Relaxed structures: R-3m NaInS2(10-11) on Pnnm InS(010)

4 cells of NaInS2(10-11) on 6 of InS(010), with [1-210] along [001]; the film is strained by +3.9% and +1.1% in the plane and −1.3% along its normal. The learned potential PET-MAD placed the film on the substrate, for up to three pairs of terminations. DFT then relaxed up to 6 Å on each side of the interface, with the rest of the substrate held and the rest of the film rigid, and the same atoms of each slab alone.

The interface (84 In, 24 Na and 108 S atoms), relaxed in r2SCAN+rVV10:
216
Lattice="-7.9088 0 0 -3.9544 -13.463 0 0 0 60.48" pbc="T T F"
S -9.901 -11.624 7.489
S -5.947 -11.624 7.489
S -9.901 -7.136 7.489
S -5.947 -7.136 7.489
S -5.947 -2.648 7.489
S -1.993 -2.648 7.489
In -7.928 -12.678 8.473
In -3.974 -12.678 8.473
In -7.928 -8.19 8.473
In -3.974 -8.19 8.473
In -7.928 -3.702 8.473
In -3.974 -3.702 8.473
In -7.908 -9.539 10.9
In -3.953 -9.539 10.9
In -7.908 -5.051 10.9
In -3.953 -5.051 10.9
In -7.908 -0.563 10.9
In -3.953 -0.563 10.9
S -9.886 -11.134 11.236
S -5.932 -11.134 11.236
S -5.932 -6.647 11.236
S -1.977 -6.647 11.236
S -5.932 -2.159 11.236
S -1.977 -2.159 11.236
S -7.909 -13.378 13.332
S -3.954 -13.378 13.332
S -7.909 -8.891 13.332
S -3.954 -8.891 13.332
S -7.909 -4.403 13.332
S -3.954 -4.403 13.332
In -9.886 -11.779 13.693
In -5.932 -11.779 13.693
In -9.886 -7.292 13.693
In -5.932 -7.292 13.693
In -5.932 -2.804 13.693
In -1.977 -2.804 13.693
In -9.886 -10.659 16.243
In -5.932 -10.659 16.243
In -5.932 -6.171 16.243
In -1.977 -6.171 16.243
In -5.932 -1.684 16.243
In -1.977 -1.684 16.243
S -7.909 -9.06 16.604
S -3.954 -9.06 16.604
S -7.909 -4.572 16.604
S -3.954 -4.572 16.604
S -7.909 -0.085 16.604
S -3.954 -0.085 16.604
S -9.886 -11.304 18.682
S -5.932 -11.304 18.682
S -9.886 -6.816 18.682
S -5.932 -6.816 18.682
S -5.932 -2.328 18.682
S -1.977 -2.328 18.682
In -7.909 -12.903 19.043
In -3.954 -12.903 19.043
In -7.909 -8.415 19.043
In -3.954 -8.415 19.043
In -7.909 -3.928 19.043
In -3.954 -3.928 19.043
In -7.909 -9.535 21.593
In -3.954 -9.535 21.593
In -7.909 -5.048 21.593
In -3.954 -5.048 21.593
In -7.909 -0.56 21.593
In -3.954 -0.56 21.593
S -9.886 -11.135 21.954
S -5.932 -11.135 21.954
S -5.932 -6.647 21.954
S -1.977 -6.647 21.954
S -5.932 -2.159 21.954
S -1.977 -2.159 21.954
S -7.909 -13.378 24.032
S -3.954 -13.378 24.032
S -7.909 -8.891 24.032
S -3.954 -8.891 24.032
S -7.909 -4.403 24.032
S -3.954 -4.403 24.032
In -9.886 -11.779 24.393
In -5.932 -11.779 24.393
In -9.886 -7.292 24.393
In -5.932 -7.292 24.393
In -5.932 -2.804 24.393
In -1.977 -2.804 24.393
In -9.886 -10.659 26.943
In -5.932 -10.659 26.943
In -5.932 -6.171 26.943
In -1.977 -6.171 26.943
In -5.932 -1.684 26.943
In -1.977 -1.684 26.943
S -7.909 -9.06 27.304
S -3.954 -9.06 27.304
S -7.909 -4.572 27.304
S -3.954 -4.572 27.304
S -7.909 -0.085 27.304
S -3.954 -0.085 27.304
S -6.065 -6.821 29.324
S -2.1 -6.811 29.363
S -5.909 -2.253 29.392
S -1.957 -2.219 29.383
S -9.766 -11.396 29.466
S -5.809 -11.392 29.467
In -7.864 -3.871 29.644
In -3.883 -3.874 29.643
In -11.701 -13.007 29.827
In -7.747 -13.004 29.827
In -8.054 -8.397 29.782
In -4.101 -8.381 29.778
In -8.627 -5.045 31.926
In -4.509 -4.993 31.99
In -7.199 -1.049 32.331
In -3.296 -0.959 32.37
In -8.521 -9.053 32.491
In -4.513 -8.924 32.511
S -6.533 -6.261 32.532
S -1.231 -2.602 32.929
S -2.599 -6.111 33.019
S -5.158 -2.632 32.981
S -6.501 -10.418 33.145
S -10.51 -10.452 33.252
Na -4.779 -12.055 34.249
S -8.547 -7.808 34.743
S -4.609 -7.795 34.81
S -6.975 -0.472 34.821
S -3.024 -0.374 34.824
Na -6.591 -5.982 35.069
In -6.648 -9.307 35.629
In -4.916 -2.078 35.607
In -1.022 -2.074 35.566
In -10.559 -9.231 35.651
S -2.917 -3.728 36.344
S -6.872 -3.712 36.367
S -4.734 -10.769 36.613
S -8.686 -10.748 36.596
Na -8.918 -5.866 37.158
Na -10.683 -12.624 37.295
Na -6.793 -12.633 37.33
Na -4.559 -5.928 37.3
S -6.692 -7.862 37.918
S -2.745 -7.919 37.979
S -4.871 -1.143 38.012
S -0.904 -1.14 37.998
In -8.697 -9.492 38.836
In -6.814 -2.768 38.826
In -2.845 -2.757 38.803
In -4.769 -9.482 38.853
S -10.723 -11.105 39.669
S -6.768 -11.105 39.669
S -8.746 -4.373 39.669
S -4.791 -4.373 39.669
Na -8.745 -13.133 40.436
Na -4.79 -13.133 40.436
Na -6.767 -6.402 40.436
Na -2.813 -6.402 40.436
S -8.745 -8.431 41.205
S -4.79 -8.431 41.205
S -6.767 -1.7 41.205
S -2.813 -1.7 41.205
In -10.723 -10.043 42.04
In -6.768 -10.043 42.04
In -8.745 -3.311 42.04
In -4.791 -3.311 42.04
S -8.746 -11.655 42.878
S -4.791 -11.655 42.878
S -6.768 -4.924 42.878
S -2.814 -4.924 42.878
Na -8.745 -6.952 43.645
Na -4.79 -6.952 43.645
Na -6.767 -0.221 43.645
Na -2.813 -0.221 43.645
S -6.767 -8.982 44.414
S -2.813 -8.982 44.414
S -4.79 -2.25 44.414
S -0.836 -2.25 44.414
In -8.745 -10.593 45.249
In -4.791 -10.593 45.249
In -6.768 -3.862 45.249
In -2.814 -3.862 45.249
S -10.723 -12.206 46.087
S -6.768 -12.206 46.087
S -8.746 -5.474 46.087
S -4.791 -5.474 46.087
Na -6.767 -7.503 46.853
Na -2.813 -7.503 46.853
Na -4.79 -0.772 46.853
Na -0.836 -0.772 46.853
S -8.745 -9.532 47.623
S -4.79 -9.532 47.623
S -6.767 -2.801 47.623
S -2.813 -2.801 47.623
In -6.767 -11.114 48.448
In -8.744 -4.383 48.448
In -10.724 -11.138 48.46
In -4.793 -4.406 48.46
S -8.718 -12.811 49.203
S -4.82 -12.798 49.196
S -6.798 -6.067 49.196
S -2.786 -6.08 49.203
Na -4.738 -8.069 50.17
Na -8.795 -8.05 50.176
Na -6.716 -1.337 50.17
Na -2.864 -1.318 50.176
S -10.699 -10.146 50.86
S -6.788 -10.074 50.911
S -4.768 -3.414 50.86
S -8.765 -3.343 50.911
In -4.765 -11.848 51.532
In -6.742 -5.116 51.532
In -8.766 -11.949 51.564
In -2.834 -5.217 51.564
S -10.761 -13.168 52.599
S -6.721 -13.07 52.647
S -4.83 -6.436 52.599
S -8.699 -6.339 52.647
Na -6.8 -8.287 53.022
Na -0.869 -1.556 53.022

The strained slab of R-3m NaInS2(10-11) alone (24 In, 24 Na and 48 S atoms), relaxed in r2SCAN+rVV10:
96
Lattice="-7.9088 0 0 -3.9544 -13.463 0 0 0 32" pbc="T T F"
Na -4.758 -12.353 6.557
Na -6.722 -5.621 6.556
S -4.816 -7.554 7.023
S -8.686 -7.477 7.047
S -6.806 -0.822 7.023
S -2.768 -0.746 7.048
In -6.776 -8.791 8.115
In -2.78 -8.693 8.083
In -0.853 -2.058 8.114
In -4.768 -1.964 8.084
S -4.775 -10.565 8.728
S -6.744 -3.832 8.726
S -8.772 -10.489 8.783
S -2.835 -3.759 8.783
Na -10.673 -12.586 9.462
Na -6.817 -12.567 9.463
Na -4.738 -5.855 9.464
Na -8.79 -5.835 9.461
S -6.737 -7.837 10.448
S -2.833 -7.82 10.44
S -4.811 -1.088 10.44
S -0.807 -1.106 10.448
In -8.743 -9.498 11.187
In -4.788 -9.517 11.195
In -6.766 -2.785 11.195
In -2.811 -2.767 11.187
S -10.722 -11.098 12.025
S -6.768 -11.098 12.025
S -8.745 -4.367 12.025
S -4.79 -4.367 12.025
Na -8.744 -13.127 12.791
Na -4.789 -13.127 12.791
Na -6.766 -6.395 12.791
Na -2.812 -6.395 12.791
S -8.744 -8.425 13.56
S -4.789 -8.425 13.56
S -6.766 -1.693 13.56
S -2.812 -1.693 13.56
In -10.722 -10.036 14.395
In -6.767 -10.036 14.395
In -8.745 -3.305 14.395
In -4.79 -3.305 14.395
S -8.745 -11.649 15.233
S -4.79 -11.649 15.233
S -6.768 -4.917 15.233
S -2.813 -4.917 15.233
Na -8.744 -6.946 16
Na -4.789 -6.946 16
Na -6.766 -0.214 16
Na -2.812 -0.214 16
S -6.766 -8.975 16.769
S -2.812 -8.975 16.769
S -4.789 -2.244 16.769
S -0.835 -2.244 16.769
In -8.745 -10.587 17.604
In -4.79 -10.587 17.604
In -6.767 -3.855 17.604
In -2.813 -3.855 17.604
S -10.722 -12.199 18.442
S -6.768 -12.199 18.442
S -8.745 -5.468 18.442
S -4.79 -5.468 18.442
Na -6.766 -7.497 19.208
Na -2.812 -7.497 19.208
Na -4.789 -0.765 19.208
Na -0.835 -0.765 19.208
S -8.744 -9.526 19.978
S -4.789 -9.526 19.978
S -6.766 -2.794 19.978
S -2.812 -2.794 19.978
In -10.723 -11.131 20.816
In -6.766 -11.108 20.803
In -8.743 -4.376 20.803
In -4.792 -4.4 20.816
S -8.717 -12.805 21.558
S -4.819 -12.792 21.551
S -6.797 -6.06 21.551
S -2.785 -6.073 21.558
Na -4.737 -8.062 22.526
Na -8.794 -8.043 22.531
Na -6.715 -1.331 22.526
Na -2.863 -1.312 22.531
S -10.698 -10.139 23.215
S -4.767 -3.408 23.215
S -6.787 -10.068 23.266
S -8.764 -3.336 23.266
In -8.765 -11.942 23.919
In -4.764 -11.841 23.887
In -2.833 -5.211 23.919
In -6.741 -5.11 23.887
S -10.76 -13.161 24.954
S -6.721 -13.064 25.002
S -4.829 -6.43 24.954
S -8.698 -6.332 25.002
Na -6.799 -8.28 25.377
Na -0.868 -1.549 25.377
